Relaxed surfaces of Zr2V2FeCo (P21/m)

Miller indices refer to the conventional cell with roughly a = 5.1 Å, b = 8.2 Å, c = 5.1 Å, beta = 120.0°. A slab's termination, or an adsorbate's site, needn't be the most stable one. Unless it was free, the lattice is the bulk crystal's, which may come from another functional.

A (031) slab (20 Co, 20 Fe, 40 V and 40 Zr atoms), relaxed in r2SCAN:
120
Lattice="5.0759 0 0 0.077 31.2105 0 0 0 26.7266" pbc="T T F"
V 2.604 28.05 7.646
V 2.528 15.035 7.792
V 5.104 30.55 7.777
Zr 2.511 3.657 8.361
Zr 5.093 19.275 8.356
Fe 1.306 6.454 8.64
Zr 5.06 9.115 8.609
Fe 3.874 22.059 8.643
Zr 2.553 24.755 8.574
V 5.004 2.082 8.658
Zr 2.571 11.14 8.675
V 2.507 17.687 8.657
Zr 5.132 26.741 8.709
Co 3.752 6.494 8.776
Co 1.264 22.093 8.788
Zr 2.508 0.464 8.955
Fe 1.2 13.544 9.033
Zr 5.077 16.101 8.964
Co 3.783 13.537 9.105
Co 1.304 29.201 9.122
Fe 3.898 29.216 9.106
V 0.036 4.634 9.452
V 2.607 20.236 9.463
V 2.522 8.311 9.776
V 5.101 23.894 9.789
V 5.081 11.62 10.04
V 2.604 27.2 10.107
Zr 5.052 0 10.716
Fe 3.8 2.67 10.734
Zr 2.548 15.595 10.711
Co 1.306 2.691 10.76
Fe 1.303 18.281 10.751
Co 3.876 18.301 10.769
Zr 2.57 5.369 10.929
Zr 0.065 20.96 10.943
Zr 5.082 7.248 11.051
Zr 2.583 22.854 11.052
Co 1.251 9.901 11.167
Fe 3.824 9.909 11.159
V 5.103 14.106 11.178
Fe 1.323 25.487 11.188
Co 3.842 25.471 11.203
V 2.602 29.702 11.185
Zr 2.552 12.533 11.387
Zr 5.14 28.153 11.438
V 2.499 0.962 11.911
V 5.075 16.577 11.901
V 0.026 4.381 12.127
V 2.595 19.995 12.142
V 2.55 7.959 12.413
V 5.13 23.534 12.449
Zr 5.081 11.877 13.04
Zr 2.59 27.472 13.079
Co 1.286 14.621 13.203
Fe 3.789 14.609 13.214
Fe 1.286 30.209 13.231
Co 3.86 30.219 13.215
Zr 5.05 1.663 13.335
Zr 2.553 17.264 13.328
Zr 2.551 3.472 13.392
V 2.548 10.382 13.361
Zr 0.049 19.083 13.4
V 5.131 25.965 13.369
Fe 1.317 6.136 13.497
Co 3.818 6.126 13.513
Co 1.317 21.726 13.526
Fe 3.889 21.737 13.515
Zr 5.089 8.874 13.65
Zr 2.597 24.47 13.69
V 2.549 12.812 14.28
V 5.129 28.387 14.315
V 2.5 0.754 14.6
V 5.084 16.352 14.586
V 0.027 4.173 14.816
V 2.604 19.769 14.827
Zr 2.539 8.192 15.29
Zr 5.126 23.813 15.342
V 5.076 6.643 15.543
Fe 1.279 10.859 15.541
Co 3.837 10.874 15.526
V 2.575 22.24 15.551
Co 1.352 26.445 15.562
Fe 3.855 26.438 15.57
Zr 5.096 13.492 15.677
Zr 2.596 29.098 15.678
Zr 2.538 15.387 15.785
Zr 5.108 30.977 15.799
Co 1.219 2.444 15.966
Fe 3.801 2.465 15.992
Zr 2.549 5.134 16.011
Co 3.802 18.046 15.959
Fe 1.3 18.066 15.977
Zr 0.054 20.75 16.018
V 5.074 9.145 16.622
V 2.597 24.727 16.69
V 2.577 12.453 16.939
V 0.081 28.036 16.953
V 2.488 0.501 17.274
V 5.071 16.112 17.265
Co 1.298 7.143 17.605
Fe 3.78 7.129 17.621
Co 3.894 22.808 17.624
Fe 1.402 22.801 17.696
Zr 0.017 4.669 17.772
Zr 2.601 20.244 17.764
Co 1.339 14.255 17.939
Zr 2.546 9.604 18.019
Co 3.928 29.854 17.952
V 2.597 3.05 18.069
Fe 3.805 14.288 18.085
V 0.096 18.658 18.072
Zr 5.107 25.206 18.054
Zr 2.62 27.231 18.12
Fe 1.298 29.894 18.091
Zr 0.05 11.591 18.154
Zr 0.014 1.477 18.367
Zr 2.585 17.07 18.373
V 2.574 5.793 18.949
V 0.073 21.31 18.938
V 5.074 8.294 19.082

A (100) slab (12 Co, 12 Fe, 24 V and 24 Zr atoms), relaxed in r2SCAN:
72
Lattice="8.3143 0 0 0 10.1496 0 0 0 26.7779" pbc="T T F"
Zr 4.674 2.56 7.52
Zr 7.797 2.56 7.52
Zr 4.674 7.635 7.52
Zr 7.797 7.635 7.52
Fe 6.236 0.035 7.67
Fe 6.236 5.11 7.67
V 2.079 1.423 8.062
V 2.079 6.498 8.062
Co 2.079 3.78 8.499
Co 2.079 8.855 8.499
V 0.054 5.059 8.918
V 4.103 5.059 8.918
V 0.054 10.134 8.918
V 4.103 10.134 8.918
Co 6.236 1.289 9.743
V 6.236 3.681 9.71
Co 6.236 6.364 9.743
V 6.236 8.756 9.71
Zr 0.516 2.516 10.441
Zr 3.641 2.516 10.441
Zr 0.516 7.591 10.441
Zr 3.641 7.591 10.441
Fe 2.079 0.062 10.518
Fe 2.079 5.137 10.518
Fe 6.236 2.511 11.894
Zr 4.7 5.072 11.905
Zr 7.771 5.072 11.905
Fe 6.236 7.585 11.894
Zr 4.7 10.147 11.905
Zr 7.771 10.147 11.905
V 2.079 3.884 12.63
V 2.079 8.959 12.63
Co 2.079 1.27 12.656
Co 2.079 6.344 12.656
V 0 2.526 13.389
V 4.157 2.526 13.389
V 0 7.601 13.389
V 4.157 7.601 13.389
V 6.236 1.167 14.148
Co 6.236 3.782 14.122
V 6.236 6.242 14.148
Co 6.236 8.857 14.122
Fe 2.079 2.541 14.884
Zr 0.543 5.054 14.873
Zr 3.614 5.054 14.873
Fe 2.079 7.616 14.884
Zr 0.543 10.129 14.873
Zr 3.614 10.129 14.873
Zr 4.674 2.535 16.337
Zr 7.798 2.535 16.337
Fe 6.236 4.989 16.26
Zr 4.674 7.61 16.337
Zr 7.798 7.61 16.337
Fe 6.236 10.064 16.26
Co 2.079 3.762 17.035
Co 2.079 8.837 17.035
V 2.079 1.37 17.068
V 2.079 6.445 17.068
V 4.212 5.067 17.86
V 8.26 5.067 17.86
V 4.212 10.142 17.86
V 8.26 10.142 17.86
Co 6.236 1.271 18.279
Co 6.236 6.346 18.279
V 6.236 3.628 18.716
V 6.236 8.703 18.716
Fe 2.079 5.016 19.108
Fe 2.079 10.091 19.108
Zr 0.517 2.492 19.258
Zr 3.64 2.492 19.258
Zr 0.517 7.566 19.258
Zr 3.64 7.566 19.258

A (10-1) slab (12 Co, 12 Fe, 24 V and 24 Zr atoms), relaxed in r2SCAN:
72
Lattice="8.3143 0 0 0 10.1752 0 0 0 26.7103" pbc="T T F"
Zr 0.523 5.05 7.496
Zr 3.634 5.05 7.496
Zr 0.523 10.138 7.496
Zr 3.634 10.138 7.496
Co 2.079 2.55 7.714
Co 2.079 7.637 7.714
V 6.236 1.081 8.09
V 6.236 6.168 8.09
Fe 6.236 3.823 8.338
Fe 6.236 8.911 8.338
V 4.192 2.549 8.903
V 8.279 2.549 8.903
V 4.192 7.637 8.903
V 8.279 7.637 8.903
Fe 2.079 1.248 9.722
V 2.079 3.949 9.701
Fe 2.079 6.335 9.722
V 2.079 9.037 9.701
Zr 4.673 0.032 10.41
Zr 7.799 0.032 10.41
Zr 4.673 5.12 10.41
Zr 7.799 5.12 10.41
Co 6.236 2.497 10.462
Co 6.236 7.584 10.462
Co 2.079 0.032 11.891
Zr 0.533 2.547 11.889
Zr 3.624 2.547 11.889
Co 2.079 5.12 11.891
Zr 0.533 7.634 11.889
Zr 3.624 7.634 11.889
Fe 6.236 1.269 12.614
V 6.236 3.726 12.554
Fe 6.236 6.356 12.614
V 6.236 8.813 12.554
V 0 5.085 13.355
V 4.157 5.085 13.355
V 0 10.173 13.355
V 4.157 10.173 13.355
Fe 2.079 3.814 14.097
Fe 2.079 8.902 14.097
V 2.079 1.357 14.156
V 2.079 6.445 14.156
Zr 4.69 2.536 14.821
Zr 7.781 2.536 14.821
Co 6.236 5.051 14.82
Zr 4.69 7.624 14.821
Zr 7.781 7.624 14.821
Co 6.236 10.139 14.82
Co 2.079 2.587 16.249
Co 2.079 7.674 16.249
Zr 0.515 5.051 16.3
Zr 3.642 5.051 16.3
Zr 0.515 10.138 16.3
Zr 3.642 10.138 16.3
V 6.236 1.134 17.01
Fe 6.236 3.835 16.989
V 6.236 6.222 17.01
Fe 6.236 8.923 16.989
V 0.035 2.534 17.807
V 4.122 2.534 17.807
V 0.035 7.621 17.807
V 4.122 7.621 17.807
Fe 2.079 1.26 18.372
Fe 2.079 6.347 18.372
V 2.079 4.002 18.621
V 2.079 9.09 18.621
Co 6.236 2.533 18.996
Co 6.236 7.621 18.996
Zr 4.68 0.033 19.214
Zr 7.791 0.033 19.214
Zr 4.68 5.12 19.214
Zr 7.791 5.12 19.214

A (22-1) slab (12 Co, 12 Fe, 24 V and 24 Zr atoms), relaxed in r2SCAN:
72
Lattice="8.8039 0 0 -0.0148 9.7413 0 0 0 27.9708" pbc="T T F"
V 1.775 5.369 7.534
Zr 5.81 4.157 8.277
Zr 7.347 8.914 8.271
V 0.01 3.575 8.527
V 4.414 8.19 8.572
Fe 0.732 1.081 8.691
Co 3.644 5.83 8.731
Fe 8.199 6.02 8.706
Co 5.076 1.053 8.837
Zr 2.949 3.012 8.84
Zr 1.438 7.984 8.835
V 7.17 1.754 9.583
V 6.059 6.624 9.601
Zr 2.925 0.436 10.475
Zr 1.488 5.317 10.459
V 8.782 0 10.713
Fe 5.089 2.451 10.734
V 4.412 4.865 10.734
Co 0.709 2.457 10.768
Fe 3.698 7.333 10.787
Co 8.122 7.33 10.768
Zr 7.322 4.392 10.985
Zr 5.865 9.263 10.988
V 2.794 3.076 11.796
V 1.571 7.98 11.806
Zr 7.329 1.769 12.615
Zr 5.866 6.64 12.63
V 4.387 1.306 12.913
Fe 0.702 3.755 12.883
Co 5.105 3.759 12.908
V -0.006 6.18 12.906
Co 3.68 8.624 12.898
Fe 8.067 8.649 12.919
Zr 1.449 0.871 13.179
Zr 2.935 5.734 13.177
V 7.196 4.413 13.975
V 5.973 9.295 13.997
Zr 2.931 3.096 14.792
Zr 1.43 7.974 14.795
Fe 3.678 0.212 15.089
Co 8.079 0.208 15.064
V 8.797 2.661 15.059
Co 0.685 5.084 15.073
Fe 5.102 5.06 15.052
V 4.371 7.528 15.065
Zr 7.303 7.069 15.341
Zr 5.855 2.198 15.356
V 1.586 0.891 16.176
V 2.794 5.728 16.166
Zr 7.303 4.445 16.983
Zr 5.847 9.316 16.987
Co 3.671 1.51 17.204
Fe 8.095 1.516 17.237
Fe 0.667 6.375 17.185
Co 5.047 6.379 17.204
V 8.757 8.844 17.237
V 4.402 3.967 17.259
Zr 1.455 3.531 17.497
Zr 2.877 8.391 17.512
V 6.014 2.213 18.389
V 7.111 7.085 18.37
Zr 1.431 0.954 19.131
Co 8.109 2.916 19.134
Zr 2.927 5.724 19.137
Co 0.721 7.878 19.24
Fe 3.648 2.886 19.28
Fe 4.97 7.688 19.265
V 4.37 0.392 19.445
V 8.755 5.518 19.401
Zr 5.822 4.794 19.7
Zr 7.358 9.551 19.695
V 2.59 8.339 20.438

A (121) slab (20 Co, 20 Fe, 40 V and 40 Zr atoms), relaxed in r2SCAN:
120
Lattice="13.1203 0 0 -1.3611 13.0513 0 0 0 25.8169" pbc="T T F"
Co 1.754 0.437 7.933
Co 7.633 6.963 7.933
Zr 10.037 0.757 8.331
Zr 5.517 2.887 8.319
Zr 2.796 7.283 8.331
Zr 11.396 9.412 8.319
V 10.386 3.633 8.425
V 3.146 10.158 8.425
V 7.88 4.604 8.647
V 1.242 4.739 8.564
V 0.639 11.129 8.647
V 7.121 11.265 8.564
Fe 2.673 2.539 8.679
V 5.405 5.801 8.676
Fe 8.553 9.064 8.679
V 11.285 12.327 8.676
Zr 4.267 0.156 8.779
Fe 7.17 0.424 8.757
Zr 12.823 2.246 8.784
Zr 10.147 6.682 8.779
Fe -0.07 6.95 8.757
Zr 5.582 8.772 8.784
Co 8.209 2.466 9.647
Co 0.968 8.992 9.647
Co 3.554 4.642 9.675
Co 9.434 11.168 9.675
Zr 1.613 0.495 10.469
Zr 12.06 4.842 10.464
Zr 7.492 7.021 10.469
Zr 4.819 11.367 10.464
V 10.452 2.419 10.635
V 3.211 8.945 10.635
Fe 11.77 0.202 10.696
V 6.261 1.298 10.657
Fe 9.181 4.592 10.737
Fe 4.529 6.728 10.696
V 12.141 7.823 10.657
Fe 1.941 11.118 10.737
V 3.927 2.362 10.757
V 1.492 3.46 10.827
V 9.807 8.888 10.757
V 7.371 9.986 10.827
Zr 6.206 4.227 11.023
Zr 1.636 6.413 11.026
Zr -1.035 10.752 11.023
Zr 7.516 12.939 11.026
Co 4.246 0.099 11.793
Co 12.747 2.277 11.821
Co 10.126 6.625 11.793
Co 5.506 8.803 11.821
Zr 8.189 2.49 12.645
Zr 3.593 4.654 12.629
Zr 0.949 9.015 12.645
Zr 9.473 11.179 12.629
V 0 0 12.908
V 6.56 0 12.908
Fe 5.261 2.197 12.914
Fe 0.618 4.328 12.903
V 8.239 5.455 12.867
V -0.681 6.526 12.908
V 5.88 6.526 12.908
Fe 11.141 8.723 12.914
Fe 6.498 10.854 12.903
V 0.998 11.981 12.867
V 10.761 1.07 12.95
V 3.521 7.596 12.95
Zr 2.287 1.872 13.187
Zr 10.811 4.036 13.171
Zr 8.166 8.398 13.187
Zr 3.57 10.562 13.171
Co 6.253 4.248 13.996
Co 1.633 6.426 14.024
Co -0.988 10.774 13.996
Co 7.513 12.952 14.024
Zr 4.244 0.112 14.791
Zr 12.794 2.299 14.794
Zr 10.123 6.638 14.791
Zr 5.553 8.825 14.794
V 4.388 3.066 14.99
V 10.268 9.591 14.99
Fe 9.818 1.934 15.079
V 1.952 4.164 15.06
Fe 7.23 6.324 15.121
Fe 2.578 8.459 15.079
V 7.832 10.689 15.06
Fe -0.01 12.849 15.121
V 8.548 4.106 15.182
V -0.382 5.228 15.16
V 1.307 10.632 15.182
V 5.498 11.754 15.16
Zr 4.267 6.031 15.348
Zr 10.146 12.556 15.348
Zr 6.94 1.684 15.353
Zr -0.3 8.21 15.353
Co 2.325 1.883 16.142
Co 8.205 8.409 16.142
Co 10.791 4.059 16.17
Co 3.55 10.585 16.17
Zr 6.177 4.279 17.033
Zr 1.612 6.37 17.038
Zr -1.064 10.805 17.033
Zr 7.492 12.895 17.038
V 0.475 0.724 17.141
Fe 3.206 3.987 17.137
Fe 11.829 6.101 17.06
V 6.354 7.25 17.141
Fe 9.086 10.512 17.137
Fe 4.589 12.627 17.06
V 11.12 1.922 17.17
V 3.879 8.448 17.17
V 4.638 1.786 17.252
V 10.518 8.312 17.252
V 8.614 2.893 17.392
V 1.373 9.419 17.392
Zr 0.363 3.639 17.498
Zr 8.963 5.769 17.485
Zr 6.242 10.164 17.498
Zr 1.722 12.294 17.485
Co 4.126 6.088 17.884
Co 10.005 12.614 17.884

A (031) slab (20 Co, 20 Fe, 40 V and 40 Zr atoms), relaxed in r2SCAN with the first 40 atoms held:
120
Lattice="5.0759 0 0 0.077 31.2105 0 0 0 26.4727" pbc="T T F"
Zr 2.564 10.928 11.073
Zr 5.141 26.533 11.073
Fe 1.323 13.601 11.218
Co 3.827 13.594 11.223
Co 1.328 29.199 11.223
Fe 3.899 29.207 11.218
Zr 2.539 0.696 11.346
Zr 5.115 16.302 11.346
V 5.065 4.657 11.937
V 2.566 20.262 11.937
V 2.551 8.155 12.191
V 5.127 23.76 12.191
V 0.036 11.653 12.445
V 2.613 27.258 12.445
Zr 5.062 0.008 13.035
Zr 2.563 15.614 13.035
Co 1.274 2.716 13.159
Fe 3.779 2.709 13.163
Fe 1.279 18.314 13.163
Co 3.851 18.322 13.159
Zr 2.537 5.382 13.309
Zr 5.114 20.988 13.309
Zr 5.089 7.202 13.418
V 5.102 14.095 13.363
Zr 2.59 22.808 13.418
V 2.602 29.7 13.363
Co 1.277 9.868 13.568
Fe 3.848 9.876 13.563
Fe 1.348 25.481 13.563
Co 3.853 25.474 13.568
Zr 2.564 12.576 13.692
Zr 5.141 28.182 13.692
V 2.514 0.932 14.282
V 5.091 16.537 14.282
V 5.076 4.43 14.536
V 2.576 20.035 14.536
V 2.562 7.928 14.79
V 0.062 23.533 14.79
Zr 5.088 11.888 15.38
Zr 2.589 27.494 15.38
V 0.004 0.547 7.603
V 2.581 16.152 7.603
V 2.508 3.12 7.741
V 5.084 18.725 7.741
Zr 5.053 7.414 8.371
Zr 2.554 23.019 8.371
V 2.473 5.842 8.648
Zr 2.534 12.847 8.601
V 5.049 21.447 8.648
Zr 5.111 28.452 8.601
Fe 3.841 10.149 8.659
Zr 0.037 14.842 8.675
Fe 1.342 25.755 8.659
Zr 2.614 30.447 8.675
Co 1.23 10.195 8.814
Co 3.807 25.8 8.814
Zr 5.066 4.233 8.945
Zr 2.567 19.839 8.945
Fe 1.301 1.745 9.038
Fe 3.877 17.35 9.038
Co 3.782 1.731 9.058
Co 1.283 17.337 9.058
V 2.583 8.339 9.513
V 0.084 23.945 9.513
V 5.082 12.003 9.81
V 2.583 27.608 9.81
V 2.584 15.316 10.062
V 0.084 30.921 10.062
Zr 2.538 3.75 10.682
Zr 5.115 19.355 10.682
Fe 1.273 6.396 10.77
Co 3.856 6.414 10.793
Co 1.356 22.019 10.793
Fe 3.849 22.002 10.77
Zr 0.033 9.072 10.972
Zr 2.609 24.677 10.972
V 0.009 2.207 11.105
V 2.586 17.813 11.105
Co 1.318 14.562 15.54
Co 3.894 30.167 15.54
V 2.539 10.364 15.601
Fe 3.823 14.554 15.55
V 5.115 25.969 15.601
Fe 1.324 30.159 15.55
Zr 5.068 1.602 15.652
Zr 2.569 17.208 15.652
Zr 2.519 3.488 15.757
Zr 5.095 19.093 15.757
Fe 1.276 6.176 15.946
Co 3.771 6.16 15.931
Co 1.272 21.765 15.931
Fe 3.852 21.781 15.946
Zr 5.093 8.846 16.034
Zr 2.593 24.451 16.034
V 2.558 12.846 16.701
V 5.134 28.451 16.701
V 2.554 0.553 16.926
V 0.055 16.159 16.926
V 5.042 4.225 17.205
V 2.543 19.83 17.205
Fe 1.361 10.909 17.729
Co 3.853 10.92 17.656
Co 1.353 26.525 17.656
Fe 3.938 26.514 17.729
Zr 2.565 8.336 17.765
Zr 0.065 23.941 17.765
Co 1.33 2.381 17.919
Co 3.907 17.986 17.919
Fe 3.784 2.419 18.07
V 0.068 6.752 18.057
Zr 5.07 13.34 18.054
Zr 2.592 15.357 18.105
Fe 1.285 18.024 18.07
V 2.645 22.357 18.057
Zr 2.57 28.945 18.054
Zr 0.092 30.963 18.105
Zr 2.561 5.17 18.343
Zr 0.062 20.775 18.343
V 0.038 9.397 18.951
V 2.614 25.002 18.951

A (12-2) slab (20 Co, 20 Fe, 40 V and 40 Zr atoms), relaxed in r2SCAN:
120
Lattice="13.1401 0 0 1.3194 13.0556 0 0 0 25.7948" pbc="T T F"
Fe 8.793 4.08 7.714
Fe 2.883 10.608 7.714
Zr 0.497 4.318 8.298
Zr 4.988 6.425 8.319
Zr 7.727 10.845 8.298
Zr 12.217 12.953 8.319
V 6.042 0.652 8.437
V 13.272 7.18 8.437
V 1.833 1.681 8.577
V 8.558 1.697 8.598
V 2.648 8.225 8.598
V 9.063 8.209 8.577
V 11.011 2.831 8.655
Co 7.764 5.984 8.711
V 5.1 9.359 8.655
Co 1.854 12.511 8.711
Zr 6.236 3.646 8.815
Co 3.368 3.861 8.846
Zr 10.805 5.754 8.818
Zr 13.466 10.174 8.815
Co 10.597 10.389 8.846
Zr 4.895 12.282 8.818
Fe 12.795 1.693 9.687
Fe 2.331 6.025 9.665
Fe 6.885 8.221 9.687
Fe 9.561 12.553 9.665
Zr 4.28 1.836 10.431
Zr 11.509 8.364 10.431
Zr 8.904 3.999 10.492
Zr 2.994 10.527 10.492
V 13.192 5.953 10.627
V 7.282 12.481 10.627
Co 7.215 1.583 10.718
Co 11.867 3.761 10.736
V 4.256 4.822 10.651
Co 1.305 8.111 10.718
Co 5.956 10.288 10.736
V 11.486 11.349 10.651
V 1.736 0.454 10.839
V 6.571 5.88 10.761
V 8.966 6.982 10.839
V 13.8 12.408 10.761
Zr 10.202 1.223 11.012
Zr 1.615 3.444 11.011
Zr 4.291 7.751 11.012
Zr 8.845 9.971 11.011
Fe 6.253 3.591 11.785
Fe 10.856 5.823 11.817
Fe 13.483 10.119 11.785
Fe 4.946 12.35 11.817
Zr 12.807 1.672 12.623
Zr 2.312 6.008 12.642
Zr 6.897 8.2 12.623
Zr 9.542 12.535 12.642
V 8.144 2.43 12.834
V 2.234 8.958 12.834
Co 2.634 1.352 12.91
V 3.938 3.529 12.897
V 10.508 3.529 12.897
Co 5.242 5.707 12.885
Co 9.864 7.879 12.91
V 4.598 10.057 12.897
V 11.168 10.057 12.897
Co 12.472 12.234 12.885
V 12.872 4.628 12.96
V 6.962 11.156 12.96
Zr 5.564 1.051 13.152
Zr 8.209 5.386 13.172
Zr 12.794 7.578 13.152
Zr 2.299 11.914 13.172
Fe 10.16 1.236 13.978
Fe 1.623 3.467 14.01
Fe 4.249 7.763 13.978
Fe 8.853 9.995 14.01
Zr 6.261 3.615 14.784
Zr 10.814 5.835 14.782
Zr 13.49 10.142 14.784
Zr 4.904 12.363 14.782
V 12.05 0.076 14.956
V 1.305 1.178 15.034
V 6.139 6.604 14.956
V 8.535 7.706 15.034
V 3.619 2.237 15.144
Co 9.149 3.298 15.059
Co 0.661 5.475 15.077
V 10.849 8.764 15.144
Co 3.239 9.825 15.059
Co 7.89 12.003 15.077
V 7.823 1.105 15.168
V 1.913 7.633 15.168
Zr 12.112 3.059 15.303
Zr 6.202 9.587 15.303
Zr 3.596 5.222 15.364
Zr 10.826 11.75 15.364
Fe 5.545 1.033 16.13
Fe 8.221 5.365 16.107
Fe 12.774 7.561 16.13
Fe 2.31 11.893 16.107
Co 4.508 3.197 16.948
Co 11.738 9.725 16.948
Zr 10.211 1.304 16.977
Zr 1.64 3.412 16.98
Zr 4.3 7.832 16.977
Zr 8.87 9.94 16.98
Co 0.111 1.075 17.083
V 10.005 4.227 17.14
Co 7.341 7.602 17.083
V 4.095 10.755 17.14
V 6.043 5.377 17.217
V 12.458 5.361 17.197
V 6.547 11.889 17.197
V 13.272 11.905 17.217
V 1.833 6.406 17.358
V 9.063 12.934 17.358
Zr 2.888 0.633 17.475
Zr 7.379 2.741 17.497
Zr 10.118 7.161 17.475
Zr 1.468 9.268 17.497
Fe 12.223 2.978 18.081
Fe 6.312 9.506 18.081

A (130) slab (20 Co, 20 Fe, 40 V and 40 Zr atoms), relaxed in r2SCAN:
120
Lattice="10.1496 0 0 -2.5725 15.6078 0 0 0 26.7274" pbc="T T F"
V 7.337 15.378 7.753
Fe 0.184 12.191 7.906
Fe 5.148 12.166 7.939
Zr 2.593 8.062 8.321
Zr 7.696 8.056 8.325
V 6.11 5.503 8.432
V 1.077 5.532 8.452
Zr -0.097 2.765 8.593
Zr 4.987 2.866 8.629
V 0.043 9.641 8.62
V 5.119 9.585 8.618
Zr 2.526 0.788 8.768
Zr 7.539 0.953 8.794
Co 8.781 5.536 8.806
Co 3.716 5.551 8.797
V 3.727 13.845 8.798
Zr 2.591 11.199 8.95
Zr 7.663 11.222 8.923
V -1.237 13.756 8.851
Co 6.274 13.828 9.094
Co 1.279 13.866 9.192
V 2.477 3.685 9.732
Fe -0.002 7.362 9.651
Fe 5.074 7.371 9.666
V 7.537 3.724 9.756
Fe 5.082 0.183 10.023
Fe 0.014 0.181 10.052
Zr 0.018 11.808 10.712
Zr 5.094 11.818 10.687
V -1.398 9.221 10.797
Co 1.267 9.192 10.825
V 3.674 9.221 10.805
Co 6.348 9.205 10.823
Zr 7.573 6.51 10.943
Zr -0.025 4.666 11.041
Zr 2.491 6.507 10.951
V 3.885 1.953 11.129
V 8.949 1.966 11.149
Zr 5.035 4.692 11.074
V 2.55 13.339 11.086
V 7.614 13.365 11.077
Co 1.262 1.977 11.183
Co 6.329 1.997 11.194
Zr 5.025 14.933 11.35
Zr -0.058 14.92 11.392
Fe 2.511 11.011 11.987
Fe 7.584 11.017 11.981
V -0.033 7.449 12.227
V 5.041 7.461 12.228
Fe 2.541 3.84 12.374
Fe 7.612 3.852 12.374
Zr 2.502 15.603 13.039
Zr 7.565 15.596 13.049
Co -1.313 12.915 13.213
V 1.127 12.935 13.226
Co 3.771 12.926 13.204
V 6.193 12.953 13.215
Zr -0.023 10.2 13.311
Zr 5.05 10.211 13.302
V 2.524 1.516 13.357
V 7.601 1.507 13.371
Zr 2.504 8.421 13.424
Zr 7.576 8.432 13.416
V 1.361 5.679 13.511
Co 3.782 5.705 13.523
V 6.427 5.696 13.501
Co 8.866 5.716 13.514
Zr -0.012 3.035 13.678
Zr 5.051 3.028 13.689
Fe -0.059 14.779 14.353
Fe 5.012 14.791 14.353
V 2.512 11.17 14.498
V 7.586 11.182 14.5
Fe -0.03 7.615 14.746
Fe 5.043 7.62 14.74
Zr 7.611 3.712 15.334
Zr 2.527 3.698 15.378
Co 3.796 1.026 15.534
Co 8.863 1.046 15.545
V 1.176 1.058 15.579
V 6.239 1.071 15.6
V -0.06 5.267 15.649
V 5.004 5.293 15.641
Zr 2.518 13.939 15.654
Zr 7.579 13.965 15.686
Zr -0.02 12.121 15.784
Zr 5.062 12.124 15.776
V -1.198 9.41 15.93
Co 1.206 9.426 15.904
V 3.88 9.41 15.922
Co 6.286 9.439 15.901
Zr 2.459 6.813 16.038
Zr 7.536 6.824 16.014
Fe -0.04 2.843 16.675
Fe 5.043 2.841 16.706
V 0.016 14.907 16.972
V 5.077 14.946 16.995
Fe 2.48 11.259 17.061
Fe 7.555 11.268 17.076
Co 6.274 4.767 17.536
Co 1.279 4.806 17.631
Zr -0.109 7.407 17.804
Zr 4.963 7.432 17.777
Zr 2.586 2.069 17.933
V 3.825 4.785 17.931
V 8.789 4.876 17.872
Co -1.229 13.095 17.922
Co 3.838 13.08 17.929
Zr 7.597 2.237 17.96
Zr 5.14 0.156 18.1
Zr 0.071 0.258 18.134
V 2.433 9.044 18.108
V 7.51 8.99 18.106
V 1.443 13.125 18.294
V 6.478 13.098 18.275
Zr -0.143 10.572 18.402
Zr 4.959 10.569 18.406
Fe 7.373 6.437 18.821
Fe 2.41 6.465 18.789
V 0.216 3.257 18.972

A (001) slab (8 Co, 8 Fe, 16 V and 16 Zr atoms), relaxed in r2SCAN:
48
Lattice="5.0759 0 0 0 8.3143 0 0 0 31.3599" pbc="T T F"
V 5.05 6.236 7.373
Zr 2.537 4.661 7.652
Zr 2.537 7.81 7.652
Fe 1.288 2.079 8.462
Co 3.668 2.079 8.637
V 5.055 4.225 9.028
V 5.055 8.246 9.028
Co 1.242 6.236 9.77
Fe 3.762 6.236 9.774
Zr 2.498 0.516 10.551
Zr 2.498 3.641 10.551
V 5.031 2.079 10.706
V 2.477 6.236 11.902
Zr 5.026 4.702 12.023
Zr 5.026 7.769 12.023
Co 1.223 2.079 12.785
Fe 3.789 2.079 12.765
V 2.497 4.17 13.479
V 2.497 8.302 13.479
Fe 1.195 6.236 14.208
Co 3.769 6.236 14.205
Zr 5.038 0.535 14.941
Zr 5.038 3.622 14.941
V 2.51 2.079 15.052
V 5.014 6.236 16.308
Zr 2.486 4.692 16.419
Zr 2.486 7.78 16.419
Fe 1.253 2.079 17.152
Co 3.755 2.079 17.155
V 5.028 0.013 17.881
V 5.028 4.144 17.881
Co 1.225 6.236 18.575
Fe 3.735 6.236 18.595
Zr 2.498 0.545 19.337
Zr 2.498 3.612 19.337
V 5.047 2.079 19.458
V 2.493 6.236 20.654
Zr 5.026 4.673 20.809
Zr 5.026 7.799 20.809
Co 1.206 2.079 21.59
Fe 3.762 2.079 21.586
V 2.47 0.068 22.332
V 2.47 4.089 22.332
Co 3.857 6.236 22.723
Fe 1.161 6.236 22.898
Zr 4.987 0.504 23.708
Zr 4.987 3.653 23.708
V 2.474 2.079 23.987
